Relaxed structures from a DFT study of Ta(NH)I4 adsorbed on N-terminated ε-TaN(10-11)

They can include metastable forms and reference structures, such as a clean host or a free molecule. Learned potentials proposed many of the starting structures, and made any amorphous part.

A slab (HI4N49Ta49), relaxed in rev-vdW-DF2 with the first 56 atoms held:
103
Lattice="10.7408 0 0 0 10.4199 0 0 0 27.5" pbc="T T F"
N 3.712 1.023 6
N 9.083 3.628 6
N 3.712 6.233 6
N 9.083 8.838 6
Ta 5.541 0 6.553
Ta 0.17 2.605 6.553
Ta 5.541 5.21 6.553
Ta 0.17 7.815 6.553
Ta 2.224 0 6.961
N 7.594 0.559 6.961
Ta 7.594 2.605 6.961
N 2.224 3.164 6.961
Ta 2.224 5.21 6.961
N 7.594 5.769 6.961
Ta 7.594 7.815 6.961
N 2.224 8.374 6.961
Ta 9.648 0 7.369
Ta 4.277 2.605 7.369
Ta 9.648 5.21 7.369
Ta 4.277 7.815 7.369
N 0.735 1.023 7.922
N 6.106 3.628 7.922
N 0.735 6.233 7.922
N 6.106 8.838 7.922
N 5.292 1.023 8.447
N 10.662 3.628 8.447
N 5.292 6.233 8.447
N 10.662 8.838 8.447
Ta 7.12 0 9
Ta 1.75 2.605 9
Ta 7.12 5.21 9
Ta 1.75 7.815 9
Ta 3.803 0 9.408
N 9.174 0.559 9.408
Ta 9.174 2.605 9.408
N 3.803 3.164 9.408
Ta 3.803 5.21 9.408
N 9.174 5.769 9.408
Ta 9.174 7.815 9.408
N 3.803 8.374 9.408
Ta 0.486 0 9.816
Ta 5.857 2.605 9.816
Ta 0.486 5.21 9.816
Ta 5.857 7.815 9.816
N 2.315 1.023 10.369
N 7.685 3.628 10.369
N 2.315 6.233 10.369
N 7.685 8.838 10.369
N 6.872 1.023 10.894
N 1.501 3.628 10.894
N 6.872 6.233 10.894
N 1.501 8.838 10.894
Ta 8.7 0 11.447
Ta 3.33 2.605 11.447
Ta 8.7 5.21 11.447
Ta 3.33 7.815 11.447
N 5.387 3.16 11.844
Ta 0.018 7.801 11.85
N 0.006 0.564 11.861
Ta 0.014 2.601 11.862
Ta 5.38 5.204 11.853
N 0.015 5.755 11.858
N 5.379 8.367 11.855
Ta 5.383 10.409 11.851
Ta 7.453 2.604 12.264
Ta 2.07 5.216 12.268
Ta 7.434 7.814 12.261
Ta 2.074 10.414 12.251
N 3.896 1.026 12.789
N 9.264 3.621 12.816
N 3.895 6.246 12.794
N 9.28 8.836 12.809
N 3.067 3.608 13.347
N 8.405 6.207 13.317
N 8.409 0.989 13.417
N 3.05 8.82 13.366
Ta 4.982 2.594 13.897
Ta 10.327 5.217 13.932
Ta 4.971 7.804 13.93
Ta 10.358 10.412 13.954
N 1.605 0.598 14.2
Ta 1.526 2.602 14.25
N 6.961 3.203 14.256
Ta 6.859 5.217 14.257
N 1.602 5.81 14.269
Ta 1.488 7.799 14.262
N 6.987 8.38 14.319
Ta 6.815 10.389 14.252
Ta 9.089 7.803 14.601
Ta 3.662 0.04 14.688
Ta 8.95 2.656 14.705
Ta 3.711 5.22 14.662
N 5.358 0.977 15.141
N 5.367 6.175 15.161
N 10.721 8.723 15.169
N 0.006 3.653 15.26
N 9.997 1.054 15.84
H 9.424 0.443 16.442
Ta 0.299 2.45 16.858
I 2.807 4.14 17.101
I 2.452 0.286 17.249
I 8.282 3.418 17.376
I 0.504 2.489 19.607

A slab (HI4N49Ta49), relaxed in rev-vdW-DF2 with the first 56 atoms held:
103
Lattice="10.7408 0 0 0 10.4199 0 0 0 27.5" pbc="T T F"
N 3.712 1.023 6
N 9.083 3.628 6
N 3.712 6.233 6
N 9.083 8.838 6
Ta 5.541 0 6.553
Ta 0.17 2.605 6.553
Ta 5.541 5.21 6.553
Ta 0.17 7.815 6.553
Ta 2.224 0 6.961
N 7.594 0.559 6.961
Ta 7.594 2.605 6.961
N 2.224 3.164 6.961
Ta 2.224 5.21 6.961
N 7.594 5.769 6.961
Ta 7.594 7.815 6.961
N 2.224 8.374 6.961
Ta 9.648 0 7.369
Ta 4.277 2.605 7.369
Ta 9.648 5.21 7.369
Ta 4.277 7.815 7.369
N 0.735 1.023 7.922
N 6.106 3.628 7.922
N 0.735 6.233 7.922
N 6.106 8.838 7.922
N 5.292 1.023 8.447
N 10.662 3.628 8.447
N 5.292 6.233 8.447
N 10.662 8.838 8.447
Ta 7.12 0 9
Ta 1.75 2.605 9
Ta 7.12 5.21 9
Ta 1.75 7.815 9
Ta 3.803 0 9.408
N 9.174 0.559 9.408
Ta 9.174 2.605 9.408
N 3.803 3.164 9.408
Ta 3.803 5.21 9.408
N 9.174 5.769 9.408
Ta 9.174 7.815 9.408
N 3.803 8.374 9.408
Ta 0.486 0 9.816
Ta 5.857 2.605 9.816
Ta 0.486 5.21 9.816
Ta 5.857 7.815 9.816
N 2.315 1.023 10.369
N 7.685 3.628 10.369
N 2.315 6.233 10.369
N 7.685 8.838 10.369
N 6.872 1.023 10.894
N 1.501 3.628 10.894
N 6.872 6.233 10.894
N 1.501 8.838 10.894
Ta 8.7 0 11.447
Ta 3.33 2.605 11.447
Ta 8.7 5.21 11.447
Ta 3.33 7.815 11.447
N 0.02 0.56 11.846
Ta 0.019 2.601 11.85
N 5.376 3.148 11.849
Ta 5.386 5.193 11.844
Ta 0.015 7.807 11.844
N 0.017 5.767 11.858
N 5.375 8.372 11.865
Ta 5.383 10.41 11.853
Ta 2.083 0.005 12.278
Ta 7.436 2.603 12.255
Ta 2.079 5.199 12.261
Ta 7.432 7.811 12.265
N 3.888 1.011 12.812
N 9.265 3.629 12.794
N 3.908 6.236 12.794
N 9.276 8.835 12.783
N 8.42 1.007 13.323
N 8.416 6.213 13.329
N 3.055 3.595 13.37
N 3.05 8.813 13.392
Ta 10.359 0.018 13.916
Ta 4.984 2.566 13.911
Ta 10.34 5.237 13.926
Ta 4.965 7.774 13.963
Ta 6.87 0.013 14.233
Ta 6.877 5.173 14.233
N 1.585 0.624 14.262
Ta 1.469 2.618 14.265
N 6.999 3.16 14.305
N 1.602 5.774 14.252
N 7.007 8.417 14.298
Ta 1.544 7.787 14.372
Ta 9.084 2.638 14.591
Ta 9.108 7.865 14.604
Ta 3.683 5.221 14.674
Ta 3.614 10.417 14.749
N 5.395 0.966 15.116
N 5.432 6.12 15.122
N 10.716 8.836 15.123
N 10.706 3.591 15.159
N 4.599 8.816 15.764
H 5.422 9.088 16.314
Ta 3.255 7.694 16.823
I 2.696 0.182 17.448
I 3.253 4.769 17.354
I 0.763 7.403 17.925
I 5.148 7.765 18.819
